Relaxed surfaces of PdBa2 (P42/mnm)

Miller indices refer to the conventional cell with roughly a = 7.4 Å, c = 4.5 Å. A slab's termination, or an adsorbate's site, needn't be the most stable one. Unless it was free, the lattice is the bulk crystal's, which may come from another functional.

A (110) slab (12 Ba and 6 Pd atoms), relaxed in PBEsol:
18
Lattice="4.597 0 0 0 10.4936 0 0 0 30.5183" pbc="T T F"
Ba 0 0 7.977
Pd 2.299 0 9.942
Ba 2.299 3.174 9.99
Ba 2.299 7.32 9.99
Pd 0 5.247 10.142
Ba 0 0 12.109
Ba 0 5.247 13.152
Pd 0 0 15.259
Ba 2.299 2.107 15.259
Pd 2.299 5.247 15.259
Ba 2.299 8.387 15.259
Ba 0 5.247 17.366
Ba 0 0 18.409
Pd 0 5.247 20.376
Ba 2.299 3.174 20.528
Ba 2.299 7.32 20.528
Pd 2.299 0 20.577
Ba 0 0 22.542

A (210) slab (20 Ba and 10 Pd atoms), relaxed in PBEsol with the first 16 atoms held:
30
Lattice="4.597 0 0 0 16.5919 0 0 0 33.4046" pbc="T T F"
Ba 2.299 5.322 12.231
Pd 2.299 8.296 13.222
Ba 2.299 11.27 14.214
Ba 0 2.327 14.537
Pd 0 13.274 14.882
Ba 0 7.628 15.226
Ba 2.299 15.277 15.549
Pd 2.299 1.659 16.541
Ba 2.299 4.633 17.532
Ba 0 12.282 17.855
Pd 0 6.637 18.2
Ba 0 0.991 18.545
Ba 2.299 8.641 18.868
Pd 2.299 11.614 19.859
Ba 2.299 14.588 20.85
Ba 0 5.646 21.174
Ba 0 15.08 8.052
Pd 2.299 14.99 9.936
Ba 2.299 1.373 10.81
Ba 0 9.111 11.325
Pd 0 3.289 11.687
Ba 0 14.222 11.94
Pd 0 0.027 21.414
Ba 0 10.759 21.724
Ba 2.299 1.939 22.212
Pd 2.299 4.996 23.25
Ba 2.299 8.036 24.291
Pd 0 10.197 24.668
Ba 2.299 12.154 25.003
Ba 0 4.374 25.102

A (100) slab (8 Ba and 4 Pd atoms), relaxed in PBEsol with the first 4 atoms held:
12
Lattice="4.597 0 0 0 7.4201 0 0 0 29.9175" pbc="T T F"
Pd 0 0 13.104
Ba 2.299 1.494 14.597
Ba 0 5.204 15.32
Pd 2.299 3.71 16.814
Ba 0 5.351 8.209
Pd 2.299 3.841 9.443
Ba 0 2.036 10.694
Ba 2.299 5.749 11.808
Ba 0 2.039 18.11
Ba 2.299 5.746 19.224
Pd 0 0.131 20.475
Ba 2.299 1.641 21.709

A (310) slab (20 Ba and 10 Pd atoms), relaxed in PBEsol with the first 17 atoms held:
30
Lattice="4.597 0 0 0 23.4645 0 0 0 30.3662" pbc="T T F"
Ba 2.299 20.661 12.136
Ba 2.299 9.843 12.593
Ba 0 6.095 13.08
Pd 2.299 0 13.538
Pd 0 11.732 13.538
Ba 0 17.37 13.995
Ba 2.299 13.622 14.482
Ba 2.299 2.804 14.939
Ba 0 22.52 15.427
Pd 0 4.693 15.884
Pd 2.299 16.425 15.884
Ba 0 10.33 16.341
Ba 2.299 6.582 16.829
Ba 2.299 19.229 17.286
Ba 0 15.48 17.773
Pd 2.299 9.386 18.23
Pd 0 21.118 18.23
Ba 2.299 0.169 8.384
Pd 0 2.056 8.982
Ba 0 7.909 9.365
Ba 2.299 4.153 9.645
Ba 2.299 16.877 10.419
Pd 2.299 7.003 11.105
Pd 0 18.648 11.227
Ba 0 1.106 11.819
Ba 0 3.307 18.655
Ba 2.299 22.887 19.331
Ba 0 8.414 19.966
Pd 2.299 2.283 20.534
Ba 0 2.016 22.406
